Relaxed structures: AuHf on amorphous HfO2

The learned potential PET-MAD made the oxide and the electrode by melting and quenching. DFT then relaxed the atoms toward forces of 0.1 eV/Å.

A periodic stack of oxide and electrode (Au31Hf73O84), relaxed in r2SCAN:
188
Lattice="10.5 0 0 0 10.5 0 0 0 26.251" pbc="T T T"
O 0.147 10.326 0.009
O 9.067 3.332 0.1
Hf 5.561 0.406 0.39
O 1.415 2.442 0.833
Hf 7.208 7.289 1.017
O 7.21 9.419 0.957
O 3.1 6.834 1.345
O 0.813 8.11 1.314
O 3.65 4.35 1.496
O 0.734 4.874 1.517
O 5.731 6.011 1.548
O 4.639 9.573 1.517
O 2.02 10.494 1.729
O 9.184 1.13 1.766
Hf 3.002 8.707 2.137
Hf 0.106 10.02 2.104
O 9.049 6.867 2.213
O 6.057 1.2 2.29
Hf 2.091 3.456 2.421
Hf 0.588 6.455 2.721
Hf 4.286 5.663 2.907
O 6.807 7.92 3.022
Hf 7.104 10.005 2.981
O 9.041 9.281 3.23
O 3.021 1.941 3.346
Hf 9.245 2.288 3.52
O 4.108 7.7 3.522
O 1.455 8.299 3.628
O 0.567 3.106 3.729
O 2.354 5.278 3.662
O 5.38 3.644 3.793
Hf 4.872 1.684 3.904
O 0.057 0.623 3.969
Hf 8.678 7.421 4.203
O 5.462 10.098 4.326
O 7.928 0.974 4.363
O 8.259 3.796 4.41
O 10.065 5.934 4.405
Hf 5.647 7.792 4.785
O 4.783 5.823 4.934
O 7.191 6.339 5.067
O 2.693 10.416 5.097
Hf 1.581 1.606 5.162
O 7.469 8.998 5.216
Hf 6.436 4.499 5.336
O 10.049 8.422 5.461
Hf 9.232 10.254 5.487
O 2.966 3.111 5.636
Hf 1.571 8.886 5.711
Hf 2.899 5.148 5.803
O 5.296 1.702 5.942
O 10.194 2.445 6.052
Hf 9.656 4.371 6.078
O 2.321 7.114 6.283
Hf 6.148 10.399 6.399
O 0.488 0.098 6.508
O 1.011 5.037 6.494
O 5.243 8.494 6.585
O 7.73 4.217 6.871
O 8.048 0.15 7.128
Hf 3.734 2.275 7.44
Hf 0.641 1.619 8.065
Au 4.289 4.892 8.077
Hf 1.258 6.397 8.066
Au 9.035 7.209 8.384
Hf 5.274 7.773 8.487
Au 2.723 9.195 8.513
Hf 7.049 4.843 8.689
Au 5.228 0.095 8.994
Au 10.016 4.139 9.079
Hf 8.039 9.936 9.067
Au 7.846 2.245 9.671
Hf 2.282 3.839 9.998
Hf 0.401 9.152 9.982
Au 5.064 2.831 10.061
Hf 2.63 0.859 10.26
Au 5.018 5.767 10.577
Au 0.635 6.44 10.836
Hf 8.172 6.855 10.907
Hf 3.038 7.848 10.987
Au 5.905 8.543 11.047
Hf 10.183 1.558 11.057
Hf 6.509 0.732 11.666
Hf 7.229 4.024 11.762
Au 8.909 9.44 11.79
Au 10.103 4.222 12.06
Au 2.663 5.12 12.468
Hf 3.822 2.543 12.595
Au 4.176 9.98 12.77
Hf 1.388 10.172 12.79
Hf 5.177 6.487 13.157
Hf 10.311 7.434 13.502
Au 2.601 7.724 13.733
Au 6.746 9.021 13.706
Au 8.385 2.579 13.825
Au 7.841 6.123 13.832
Hf 0.825 2.44 13.944
Au 5.758 3.982 14.187
Hf 9.106 10.45 14.297
Hf 5.904 1.208 14.679
Au 10.197 4.95 14.884
Au 3.068 1.05 15.04
Hf 3.103 4.635 15.14
Hf 4.423 8.575 15.516
Hf 0.998 9.483 15.775
Hf 7.802 4.051 16.227
Au 5.708 6.145 16.185
Au 1.598 6.725 16.19
Hf 8.705 7.762 16.155
Au 10.031 2.386 16.466
Au 6.775 9.801 16.465
Au 5.242 3.355 16.918
Hf 4.512 0.645 17.407
Au 2.45 3.001 17.373
Hf 9.06 0.103 17.512
Hf 0.212 4.91 17.614
Au 3.06 8.704 17.928
Au 1.408 0.608 18.06
Hf 3.573 5.825 18.065
Au 8.149 6.036 18.132
Hf 5.952 7.897 18.344
Au 0.121 8.232 18.253
O 5.32 1.09 19.305
O 8.608 0.275 19.517
Hf 4.683 3.006 19.543
O 0.471 4.763 19.637
O 4.843 6.672 19.598
O 3.295 4.634 19.902
Hf 1.664 3.16 20.074
O 6.452 8.809 20.085
Hf 6.786 0.285 20.424
Hf 10.414 0.068 20.474
Hf 9.643 5.804 20.738
O 0.193 2.038 20.766
O 3.304 2.13 20.84
O 5.682 4.144 20.896
O 1.859 10.074 20.989
O 7.652 6.039 21.103
Hf 4.336 5.725 21.372
O 10.048 8.714 21.384
O 7.402 1.845 21.56
O 9.189 4.009 21.577
O 2.553 6.506 21.847
Hf 6.925 7.766 21.772
Hf 1.54 8.253 21.867
O 5.31 0.406 21.996
Hf 3.353 0.506 22.065
Hf 7.266 3.792 22.076
O 1.432 3.69 22.201
O 7.548 9.761 22.238
O 0.131 6.382 22.466
O 10.044 0.53 22.551
O 5.26 7.211 22.622
O 3.334 9.041 22.714
Hf 10.243 2.573 22.778
O 3.82 4.564 23.023
O 8.224 7.547 23.244
Hf 1.785 5.263 23.392
Hf 9.384 9.245 23.407
Hf 6.858 0.862 23.501
O 5.89 2.746 23.562
O 7.547 4.948 23.697
O 0.913 8.826 23.665
O 2.896 1.398 23.794
O 8.378 2.466 23.851
O 10.3 4.33 24.035
Hf 4.064 3.041 24.401
Hf 9.171 6.177 24.378
Hf 4.328 8.455 24.366
O 8.347 10.45 24.622
O 2.983 6.868 24.734
O 5.519 10.132 24.662
O 0.41 1.96 24.857
O 2.49 4.183 25.145
O 9.604 8.031 25.192
Hf 7.289 3.782 25.314
O 0.641 6.051 25.304
O 5.311 4.216 25.607
Hf 1.12 8.004 25.559
O 2.794 9.353 25.602
O 5.476 7.33 25.666
Hf 2.03 0.827 25.903
Hf 9.148 1.287 25.904
O 6.997 1.73 25.863
Hf 0.506 3.947 25.952
O 7.993 5.79 26.012
O 3.977 1.597 26.105
Hf 4.173 5.804 26.172

A periodic stack of oxide and electrode (Au31Hf73O84), relaxed in r2SCAN:
188
Lattice="10.5 0 0 0 10.5 0 0 0 26.3209" pbc="T T T"
Hf 7.098 6.698 0.022
Hf 7.105 0.112 0.329
O 0.405 0.759 0.25
Hf 4.907 3.113 0.261
O 8.83 7.934 0.392
O 6.17 8.815 0.354
O 3.899 1.338 0.737
O 6.763 2.059 0.741
O 3.721 4.656 0.831
Hf 2.101 7.242 0.965
O 3.352 8.973 0.992
O 0.59 5.639 1.13
O 8.725 10.394 1.464
O 6.249 6.701 1.889
O 9.166 3.131 1.992
Hf 10.261 1.255 2.089
Hf 4.955 8.442 2.087
O 1.904 0.552 2.299
O 5.263 3.348 2.304
O 3.547 6.847 2.314
O 0.934 8.164 2.306
Hf 9.4 8.437 2.324
O 5.89 10.403 2.271
O 8.899 6.352 2.691
Hf 3.961 1.21 2.773
Hf 7.189 2.762 2.801
Hf 3.782 4.827 2.807
Hf 10.083 4.773 2.824
O 3.012 2.888 3.411
O 10.197 10.213 3.39
O 1.686 5.087 3.512
O 7.792 8.518 3.468
O 3.714 9.845 3.624
O 8.232 1.314 3.754
O 0.348 2.374 3.84
Hf 6.933 6.506 3.806
Hf 1.62 9.473 3.763
O 7.621 4.385 3.882
O 5.525 8.151 4.123
Hf 6.933 10.234 4.149
O 5.691 1.616 4.151
O 5.088 5.435 4.298
O 10.317 7.925 4.554
O 2.53 7.974 4.914
Hf 1.792 3.432 5.005
O 10.217 4.839 4.956
Hf 9.903 1.072 5.25
Hf 1.142 6.519 5.22
O 1.075 10.41 5.47
O 7.988 6.55 5.565
Hf 4.242 8.859 5.668
O 8.517 10.003 5.679
O 3.683 3.117 5.851
O 5.97 10.158 5.897
O 3.543 0.365 5.997
Hf 8.306 4.462 6.046
O 2.436 5.195 6.036
Hf 5.082 1.688 6.161
O 8.812 2.503 6.261
Hf 4.473 5.012 6.347
Hf 9.149 8.095 6.299
O 6.257 3.82 6.437
O 0.899 2.284 6.484
O 4.754 7.099 6.633
O 0.256 6.961 6.948
Hf 1.985 0.512 7.275
Hf 7.641 0.34 7.568
Hf 10.04 2.587 8.184
Hf 6.493 3.143 8.491
Au 7.624 7.472 8.473
Au 2.323 8.705 8.502
Hf 4.811 7.517 8.66
Au 10.172 10.264 8.694
Au 5.138 0.432 8.78
Au 8.649 4.857 8.775
Au 3.087 2.424 8.882
Hf 0.315 6.567 9.009
Au 4.394 4.882 9.214
Au 1.522 4.382 10.197
Hf 7.027 9.278 10.237
Hf 8.251 1.421 10.535
Au 2.728 6.966 10.631
Hf 1.143 1.614 10.745
Hf 6.644 5.368 10.712
Au 4.247 9.395 10.877
Hf 4.817 2.04 11.05
Hf 0.785 9.053 10.954
Au 9.052 7.136 11.063
Hf 9.555 4.045 11.376
Hf 3.673 4.787 12.02
Au 6.221 7.651 12.332
Hf 0.714 6.368 12.844
Au 3.057 0.502 12.861
Au 9.769 1.358 12.923
Hf 7.058 3.073 12.9
Hf 5.93 0.136 12.951
Au 1.688 3.131 13.024
Hf 8.799 9.242 12.979
Hf 3.556 7.97 13.238
Hf 8.132 5.881 13.492
Au 1.001 9.29 13.752
Au 5.484 5.316 13.915
Hf 4.409 2.617 14.342
Au 2.653 5.446 14.64
Hf 9.93 3.829 14.711
Au 6.669 8.905 14.921
Hf 1.156 1.221 15.148
Hf 7.94 1.24 15.154
Au 9.47 7.48 15.171
Hf 4.029 10.069 15.558
Hf 1.701 7.793 15.925
Hf 7.187 4.226 16.042
Hf 4.851 7.008 15.999
Au 1.347 3.744 16.728
Au 9.454 9.999 16.726
Au 3.349 1.842 16.884
Au 6.143 1.79 17.083
Au 4.596 4.36 17.121
Au 7.483 6.896 17.28
Hf 9.525 2.312 17.396
Au 1.669 10.145 17.431
Au 9.52 5.064 17.486
Hf 6.744 9.542 17.577
Au 2.476 6.12 17.896
Au 10.435 7.644 18.023
Au 4.041 8.669 18.005
Hf 5.348 6.38 19.112
O 8.961 1.95 19.298
O 6.794 10.071 19.541
Hf 3.194 1.52 19.776
O 1.385 2.192 19.859
O 5.101 2.266 19.892
Hf 8.416 5.104 20.025
Hf 7.096 1.578 20.053
O 4.512 5.035 20.392
O 6.913 6.482 20.54
O 3.519 10.256 20.519
O 7.053 3.694 20.586
O 4.389 7.568 20.568
O 0.047 10.355 20.747
Hf 5.251 9.433 20.772
Hf 10.287 1.853 20.928
O 9.812 4.04 20.987
O 1.736 5.162 20.97
O 9.459 6.81 21.04
Hf 5.116 3.514 21.542
Hf 3.25 6.238 21.564
Hf 10.374 8.71 21.647
O 5.981 0.664 21.748
O 8.38 1.34 21.713
O 3.402 2.337 21.791
Hf 0.196 5.477 22.106
O 1.487 7.451 22.109
Hf 7.408 7.018 22.459
O 5.887 8.539 22.573
O 8.662 8.685 22.707
O 3.716 4.631 22.808
O 0.516 2.098 22.853
O 8.591 5.366 22.953
Hf 7.176 1.124 23.315
O 6.17 2.89 23.269
O 6.07 5.632 23.322
Hf 2.39 2.913 23.425
O 3.718 7.16 23.438
O 0.44 9.413 23.54
O 1.132 4.587 23.7
Hf 1.919 8.007 24.127
O 8.484 2.515 24.23
Hf 7.48 4.272 24.188
O 10.455 6.905 24.248
Hf 5.238 8.695 24.504
O 7.421 7.718 24.575
O 2.013 1.35 24.734
Hf 10.311 1.591 24.74
Hf 4.246 5.45 24.658
Hf 9.35 8.608 24.74
O 3.353 9.431 24.701
O 6.078 0.088 24.76
O 3.757 3.391 24.928
O 8.68 0.079 24.987
O 2.306 6.327 25.43
Hf 0.16 5.194 25.508
O 5.12 6.982 25.632
O 0.098 3.257 25.712
O 6.077 4.628 25.733
O 8.575 5.307 25.705
O 1.15 8.695 25.969
Hf 2.33 0.055 26.289

A periodic stack of oxide and electrode (Au31Hf73O84), relaxed in r2SCAN:
188
Lattice="10.5 0 0 0 10.5 0 0 0 25.8262" pbc="T T T"
O 0.608 0.699 0.026
O 5.859 0.691 0.376
Hf 5.249 9.168 0.695
O 2.435 2.612 0.762
O 6.32 7.383 0.837
O 6.653 4.704 0.981
O 3.663 5.471 1.127
O 8.91 6.111 1.157
O 9.909 3.531 1.287
O 8.131 1.452 1.391
Hf 9.793 0.121 1.532
O 1.226 6.191 1.503
O 3.392 10.3 1.521
O 4.751 2.492 1.676
O 0.981 9.075 1.726
O 8.805 8.83 1.792
Hf 5.409 6.071 2.058
Hf 8.33 4.269 2.233
Hf 10.137 7.36 2.191
O 4.236 7.866 2.185
Hf 6.275 1.37 2.438
O 6.288 9.727 2.414
O 0.847 1.24 2.635
Hf 2.9 1.847 2.632
Hf 2.459 5.54 3.026
Hf 2.889 8.987 3.112
O 7.044 5.814 3.269
O 7.111 2.981 3.408
O 2.958 3.632 3.492
O 9.321 10.444 3.615
O 9.422 5.012 3.739
O 1.742 7.473 3.727
Hf 7.802 9.143 3.676
O 4.358 5.702 3.831
O 4.676 1.798 3.939
O 9.231 7.577 3.992
O 2.627 0.253 4.156
O 6.737 0.425 4.486
O 9.558 2.315 4.521
Hf 0.464 0.741 4.591
O 1.382 5.269 4.72
O 4.279 8.831 4.727
Hf 4.671 3.882 4.905
Hf 8.046 6.096 4.98
O 6.949 7.93 5.124
Hf 4.673 0.226 5.253
O 1.359 2.453 5.303
Hf 10.394 4.007 5.311
Hf 7.769 2.022 5.368
O 0.584 9.261 5.591
O 6.046 5.439 5.774
Hf 1.213 7.136 5.778
O 8.311 4.118 5.904
Hf 5.146 7.36 6
O 5.997 2.853 6.143
O 3.195 6.815 6.236
O 10.009 6.046 6.277
O 3.76 1.551 6.46
O 3.558 4.221 6.487
Hf 2.234 2.705 7.088
O 0.196 3.581 7.333
Hf 10.346 9.702 7.405
Hf 7.006 4.27 7.537
Au 8.242 0.956 7.762
Hf 5.339 1.585 7.898
Hf 3.251 5.732 8.031
Au 4.184 9.366 8.154
Hf 0.096 5.518 8.29
Au 5.97 6.652 8.671
Au 1.415 7.9 8.788
Au 1.779 0.439 8.856
Hf 10.183 2.537 9.089
Au 8.81 7.887 9.096
Hf 6.633 9.458 9.254
Au 2.594 3.209 9.659
Au 5.302 3.881 9.678
Hf 7.319 1.854 10.249
Hf 8.165 5.292 10.151
Hf 9.859 10.187 10.319
Hf 4.35 0.944 10.695
Au 2.383 5.965 10.752
Au 0.373 4.114 11.261
Hf 5.006 6.445 11.349
Hf 2.33 8.754 11.291
Hf 10.294 7.042 11.407
Au 1.738 1.3 11.641
Au 5.14 9.137 11.962
Au 6.54 4.134 12.152
Hf 7.753 9.645 12.249
Au 9.249 1.794 12.291
Hf 3.538 3.591 12.294
Au 7.348 6.922 12.782
Au 0.163 9.79 12.896
Hf 9.152 4.855 13.163
Hf 6.074 1.562 13.268
Hf 3.491 0.057 13.722
Hf 1.683 5.831 13.721
Au 4.006 7.476 13.949
Hf 1.003 2.58 13.997
Hf 9.493 7.882 14.423
Hf 5.479 5.196 14.469
Au 7.702 3.163 14.803
Hf 8.625 0.54 14.851
Au 1.646 8.513 14.944
Hf 6.274 9.089 14.885
Au 3.64 3.188 14.984
Au 10.44 4.545 15.619
Au 7.978 5.901 15.649
Au 2.176 0.845 15.856
Hf 5.25 1.42 16.327
Au 3.118 5.672 16.47
Au 10.347 1.994 16.687
Au 5.717 6.975 16.743
Au 8.472 8.445 16.91
Au 5.636 4.05 17.097
Hf 0.538 6.686 17.111
Hf 3.361 8.34 17.241
Hf 0.371 9.751 17.165
Au 7.967 0.853 17.483
Hf 8.376 3.734 17.454
Hf 2.314 3.264 17.625
Au 5.902 9.572 17.67
Au 3.513 0.613 18.216
O 0.252 6.33 19.092
O 3.489 3.967 19.176
O 3.439 7.686 19.156
O 0.163 10.104 19.189
O 0.969 3.115 19.327
O 8.793 4.011 19.436
O 5.938 6.016 19.555
Hf 10.137 1.423 19.749
O 5.946 2.357 19.91
Hf 10.45 8.2 19.925
Hf 3.909 5.842 19.996
O 8.307 1.05 20.207
Hf 6.811 4.226 20.237
O 8.516 8.266 20.179
Hf 3.976 2.361 20.326
Hf 0.368 4.728 20.284
Hf 6.7 7.72 20.538
Hf 3.72 9.202 20.585
O 5.81 9.692 20.595
O 2.916 0.547 20.808
O 2.144 5.334 21.049
O 1.684 8.584 21.064
Hf 6.713 1.072 21.364
O 4.935 4.464 21.392
O 7.668 5.802 21.411
O 4.566 7.31 21.404
O 0.115 1.314 21.642
O 2.65 2.84 21.783
O 10.349 6.918 21.89
O 7.167 3.164 21.983
O 4.87 1.572 22.24
O 10.482 4.32 22.244
O 6.753 8.124 22.5
O 3.764 9.402 22.672
Hf 2.953 1.003 22.82
Hf 9.001 5.616 22.8
Hf 1.13 8.117 22.926
O 9.841 9.31 22.896
Hf 2.109 4.318 22.974
O 7.714 0.547 23.17
Hf 5.828 4.145 23.272
Hf 4.843 7.847 23.448
Hf 10.288 0.811 23.477
O 2.605 6.498 23.479
O 1.521 10.116 23.628
O 1.401 2.264 23.82
Hf 8.053 9.009 23.78
O 3.857 3.75 24.089
O 7.804 4.678 24.12
O 5.635 6.041 24.146
O 8.713 7.116 24.244
O 9.369 2.272 24.652
O 6.13 2.697 24.664
O 6.12 8.975 24.685
O 3.504 0.654 24.832
O 1.256 4.743 24.893
O 1.137 7.987 25.087
Hf 7.615 1.396 25.15
O 8.757 10.168 25.347
O 3.684 8.219 25.372
Hf 7.434 6.098 25.522
Hf 4.323 2.295 25.57
Hf 2.353 6.364 25.581
Hf 0.633 2.939 25.704
Hf 2.063 9.764 25.685

A periodic stack of oxide and electrode (Au31Hf73O84), relaxed in r2SCAN:
188
Lattice="10.5 0 0 0 10.5 0 0 0 25.8049" pbc="T T T"
Hf 5.546 4.376 0.027
O 9.435 0.31 0.052
O 8.838 8.289 0.054
O 4.54 0.239 0.319
Hf 2.998 7.044 0.291
Hf 3.187 1.891 0.398
Hf 7.215 7.153 0.747
O 1.254 1.22 0.807
O 8.59 2.889 0.944
O 8.954 5.983 1.038
O 1.327 6.3 1.235
O 7.098 10.116 1.177
O 5.383 2.71 1.452
O 3.867 5.678 1.526
O 0.55 9.273 1.513
O 3.056 8.722 1.627
O 6.59 5.273 1.669
Hf 7.197 1.66 1.786
O 5.542 7.74 1.799
O 2.954 3.304 1.876
Hf 9.118 9.463 1.98
Hf 4.888 9.684 2.029
Hf 8.762 4.464 2.315
O 0.243 3.766 2.455
O 3.275 0.731 2.639
Hf 2.065 5.038 2.601
O 8.062 7.886 2.646
O 8.765 0.723 2.862
Hf 1.716 9.9 3.042
Hf 5.229 5.959 3.125
O 5.842 0.874 3.177
O 7.558 3.038 3.173
Hf 4.335 2.475 3.347
O 10.181 9.228 3.896
O 8.077 5.439 3.971
O 3.344 6.155 4
O 0.762 1.029 4.106
O 5.417 4.16 4.057
O 4.706 9.383 4.083
O 2.768 3.481 4.327
Hf 0.755 2.992 4.367
O 0.897 5.221 4.384
Hf 7.827 7.451 4.549
O 2.181 8.691 4.609
O 5.868 7.082 4.668
Hf 9.227 0.442 4.858
O 7.717 9.498 4.922
O 9.43 3.283 5.098
Hf 7.23 3.567 5.111
Hf 5.992 0.142 5.192
O 7.547 1.514 5.394
O 4.818 1.852 5.402
Hf 4.002 8.092 5.533
O 9.469 7.097 5.618
Hf 2.624 5.119 5.785
Hf 0.563 8.349 5.847
Hf 9.948 5.153 6.192
O 1.147 3.688 6.373
O 10.248 10.139 6.431
O 7.902 4.91 6.487
O 5.42 9.188 6.534
O 4.075 6.323 6.574
O 1.216 6.486 6.579
Hf 4.719 2.757 7.263
Au 2.548 9.061 7.976
Au 9.18 2.169 8.322
Hf 1.839 3.491 8.325
Hf 7.211 4.554 8.369
Hf 4.193 5.611 8.482
Hf 5.233 9.307 8.544
Hf 10.491 10.071 8.472
Hf 1.266 6.832 8.732
Au 8.87 7.552 8.657
Au 7.731 10.294 8.676
Au 3.64 0.993 9.033
Au 9.934 4.851 8.958
Hf 6.325 1.855 9.737
Au 6.467 6.783 9.816
Au 1.09 1.581 10.122
Au 4.087 3.468 10.375
Au 3.958 7.661 10.578
Au 10.481 8.419 10.72
Hf 9.192 2.997 10.893
Au 1.387 4.375 10.961
Hf 7.699 9.027 11.082
Hf 2.349 9.773 11.064
Hf 6.57 4.582 11.494
Hf 9.439 6.046 11.532
Au 5.258 10.196 11.537
Au 9.918 0.232 11.952
Au 7.375 1.483 12.334
Hf 3.554 5.478 12.301
Au 1.541 7.385 12.69
Hf 1.338 2.238 12.937
Hf 4.917 2.524 12.925
Au 7.071 6.92 12.916
Au 3.325 0.315 13.449
Hf 4.421 8.141 13.522
Au 0.389 4.998 13.633
Hf 8.405 3.816 13.828
Hf 0.992 9.587 14.15
Au 9.444 1.305 14.432
Hf 6.748 10.171 14.511
Au 2.875 4.017 14.56
Hf 5.522 5.14 14.734
Hf 8.812 6.826 14.993
Au 6.383 2.288 15.43
Hf 2.138 6.578 15.374
Hf 3.781 1.79 15.749
Au 6.322 7.686 15.806
Hf 0.639 3.218 15.94
Au 4.08 9.513 15.934
Au 0.141 8.311 16.348
Au 7.848 4.562 16.428
Au 0.904 0.499 16.566
Hf 8.501 1.584 16.994
Au 8.211 9.428 16.993
Au 10.458 5.575 17.14
Au 4.243 6.35 17.092
Hf 5.795 0.156 18.012
Hf 2.543 8.709 18.014
Hf 5.656 3.383 18.11
Hf 2.548 4.34 18.086
Hf 2.839 1.234 18.443
Au 0.087 2.478 18.521
O 7.188 1.837 18.581
O 0.738 8.525 19.118
Hf 10.274 10.291 19.202
O 4.92 1.712 19.325
O 4.284 4.297 19.538
O 6.952 4.226 19.576
O 3.387 8.171 19.847
Hf 0.055 6.759 19.915
O 6.085 9.658 19.862
O 1.832 5.424 19.951
Hf 3.98 6.255 20.148
O 5.849 6.674 20.136
Hf 8.2 2.798 20.166
O 8.61 7.475 20.319
O 2.938 0.792 20.515
O 8.702 10.264 20.519
O 9.562 5.036 20.59
Hf 4.253 9.752 20.741
Hf 3.98 2.66 20.841
Hf 0.915 3.726 20.76
Hf 7.517 5.776 20.849
O 0.511 0.399 21.12
Hf 7.364 8.855 21.26
O 9.781 2.726 21.571
O 0.77 7.384 21.625
O 7.37 1.683 21.714
O 2.285 2.725 22.112
O 7.604 4.204 22.199
O 3.691 6.506 22.233
Hf 9.361 0.802 22.261
Hf 2.041 0.688 22.449
O 4.708 3.81 22.37
O 7.004 7.008 22.38
O 5.464 9.013 22.382
O 2.848 9.337 22.361
O 4.443 1.04 22.493
O 0.915 4.599 22.648
Hf 2.081 7.53 23.008
O 8.28 9.656 22.982
Hf 6.183 2.574 23.156
Hf 9.468 4.316 23.2
O 0.352 0.226 23.583
Hf 5.442 7.046 23.639
Hf 2.784 4.213 23.738
O 9.405 6.276 23.664
O 9.323 2.28 23.953
Hf 4.635 10.129 24.093
O 6.4 0.774 24.285
O 2.685 0.385 24.518
O 1.882 5.992 24.494
O 3.806 8.159 24.499
O 6.863 3.499 24.725
O 4.23 5.55 24.708
O 4.265 2.976 24.821
O 1.132 8.185 24.854
O 6.26 8.584 24.898
Hf 7.772 9.914 24.9
O 1.79 3.027 24.993
O 6.574 6.072 25.021
O 10.147 4.428 25.182
Hf 10.301 6.477 25.361
Hf 0.897 10.098 25.417
Hf 10.274 2.506 25.692

A periodic stack of oxide and electrode (Au31Hf73O84), relaxed in r2SCAN:
188
Lattice="10.5 0 0 0 10.5 0 0 0 26.4632" pbc="T T T"
Hf 7.289 7.057 0.013
Hf 6.312 4.018 0.084
Hf 1.143 1.414 0.22
Hf 2.554 4.699 0.175
Hf 0.374 8.724 0.503
O 10.025 0.066 0.657
Hf 8.219 1.2 0.653
O 0.522 5.245 0.774
O 8.005 5.234 0.76
O 9.809 2.572 0.86
O 2.018 10.158 1.078
O 6.388 2.133 1.157
O 1.963 7.771 1.436
O 4.522 9.451 1.868
O 1.608 2.421 2.026
O 2.81 5.327 1.994
O 7.219 7.419 2.013
O 5.892 4.695 2.073
O 10.052 7.902 2.14
O 7.533 10.229 2.062
Hf 1.144 6.236 2.587
Hf 10.239 3.376 2.673
O 4.313 1.385 2.874
Hf 5.75 2.894 2.942
Hf 7.687 5.506 2.882
Hf 2.724 9.191 2.863
O 9.735 5.297 2.997
O 7.997 3.382 3.067
Hf 8.487 8.646 3.147
Hf 5.776 10.32 3.312
Hf 2.644 2.296 3.755
O 1.891 0.271 3.861
O 9.798 1.885 3.879
O 1.363 4.113 3.917
O 1.78 7.707 3.976
O 6.578 1.515 4.168
O 8.214 6.955 4.297
O 4.322 3.447 4.368
O 4.388 9.245 4.379
O 9.952 9.328 4.533
O 7.128 9.432 4.591
O 7.087 4.747 4.961
Hf 8.047 2.617 5.131
Hf 0.256 0.657 5.176
O 4.832 6.356 5.373
O 0.302 6.058 5.541
O 1.557 2.203 5.564
Hf 0.769 8.039 5.746
O 9.499 3.904 5.839
Hf 5.147 4.495 5.95
O 8.839 0.925 6.036
Hf 1.068 4.191 6.004
Hf 8.742 5.871 5.954
Hf 4.67 8.11 6.07
O 2.714 8.498 6.366
Hf 8.133 9.511 6.41
O 3.058 4.401 6.542
O 9.241 7.851 6.527
O 6.541 2.839 6.573
O 0.699 9.95 6.728
O 6.529 8.309 6.926
Hf 2.175 9.556 8.087
Au 1.224 6.711 8.347
Hf 6.294 2.536 8.526
Hf 3.181 4.296 8.549
Au 8.504 5.183 8.714
Au 3.635 1.469 8.779
Au 5.668 5.258 8.754
Hf 6.85 7.715 8.884
Au 9.697 8.726 9.029
Au 7.464 0.073 9.149
Au 0.529 4.181 9.11
Au 3.93 7.508 9.057
Au 0.951 0.313 10.157
Hf 9.282 2.423 10.251
Hf 4.369 9.906 10.393
Hf 1.396 7.914 10.789
Au 4.734 3.493 10.88
Au 2.532 5.315 11.007
Au 8.933 7.091 11.19
Hf 7.412 4.524 11.263
Hf 1.922 2.469 11.369
Au 6.646 8.845 11.42
Hf 9.214 9.972 11.42
Hf 6.681 1.448 11.519
Hf 5.015 6.594 11.645
Hf 10.45 5.041 11.994
Au 2.428 9.827 12.393
Au 4.202 1.421 12.775
Hf 8.846 2.632 13.255
Au 2.635 6.95 13.267
Au 0.221 0.62 13.405
Hf 3.659 4.13 13.469
Hf 4.868 9.273 13.615
Hf 7.489 7.261 13.697
Au 7.615 10.201 13.737
Au 6.395 4.546 13.827
Au 0.999 3.301 13.986
Au 9.264 5.199 14.575
Hf 1.117 8.749 14.69
Hf 6.153 1.834 14.843
Hf 2.577 1.158 15.044
Hf 4.75 6.595 15.197
Hf 1.496 5.601 15.401
Au 9.331 7.896 15.699
Hf 9.262 0.413 15.816
Au 3.912 3.745 16.202
Au 3.585 9.152 16.163
Au 8.473 3.065 16.339
Hf 6.448 9.202 16.316
Au 0.756 2.942 16.666
Au 4.741 1.031 17.01
Au 7.205 6.69 17.144
Au 1.285 10.445 17.261
Hf 6.351 4.113 17.575
Hf 9.757 5.795 17.58
Au 4.407 6.688 17.812
Hf 1.692 7.78 17.833
Hf 7.222 0.957 18.045
Au 2.076 5.012 18.233
Hf 9.172 9.067 18.333
Hf 2.701 2.229 18.426
Hf 10.005 1.577 18.759
O 6.828 4.543 19.511
O 9.509 5.593 19.668
O 1.553 8.296 19.876
Hf 7.375 6.51 19.981
O 9.845 10.397 19.985
O 7.091 0.956 20.169
O 3.264 1.43 20.217
O 9.398 2.885 20.2
O 8.694 8.201 20.234
Hf 1.86 10.293 20.223
Hf 0.496 4.123 20.296
O 5.493 6.835 20.255
Hf 7.343 2.979 20.605
Hf 0.04 7.197 20.646
O 3.655 9.57 21.015
O 5.361 2.68 21.08
O 6.247 9.264 21.189
Hf 5.115 0.572 21.363
Hf 8.196 10.028 21.427
Hf 3.426 3.165 21.65
O 3.208 5.078 21.562
O 0.691 5.594 21.656
Hf 4.672 7.909 21.657
O 1.31 2.915 21.785
O 7.928 6.314 21.975
O 1.237 0.004 22.104
O 9.086 1.2 22.416
O 7.603 3.68 22.464
O 0.205 8.026 22.508
O 6.675 0.677 22.848
O 3.948 1.398 22.852
O 2.865 7.516 22.973
Hf 0.398 1.657 23.074
O 5.135 6.313 23.059
Hf 2.137 5.551 23.239
O 8.476 9.167 23.193
Hf 6.894 5.433 23.436
O 5.06 8.899 23.413
Hf 1.687 9.148 23.626
O 3.055 3.686 23.679
Hf 7.819 2.193 23.926
Hf 9.394 7.377 24.062
O 9.771 2.891 24.19
O 0.34 5.628 24.334
O 7.192 7.521 24.35
Hf 6.714 9.601 24.325
O 6.02 3.355 24.409
O 1.038 0.53 24.632
Hf 4.241 2.299 24.7
O 8.428 5.52 24.74
Hf 4.496 7.329 24.735
O 0.56 8.312 24.972
O 5.328 0.569 25.218
O 2.99 6.026 25.189
O 3.125 8.93 25.175
O 7.956 0.51 25.285
Hf 9.867 4.328 25.725
O 5.796 5.84 25.66
O 7.985 3.022 25.846
O 1.3 3.292 25.808
O 5.685 8.563 26.027
O 3.115 1.345 26.084
O 9.027 7.93 26.088
O 4.271 3.634 26.385
Hf 4.058 10.088 26.459
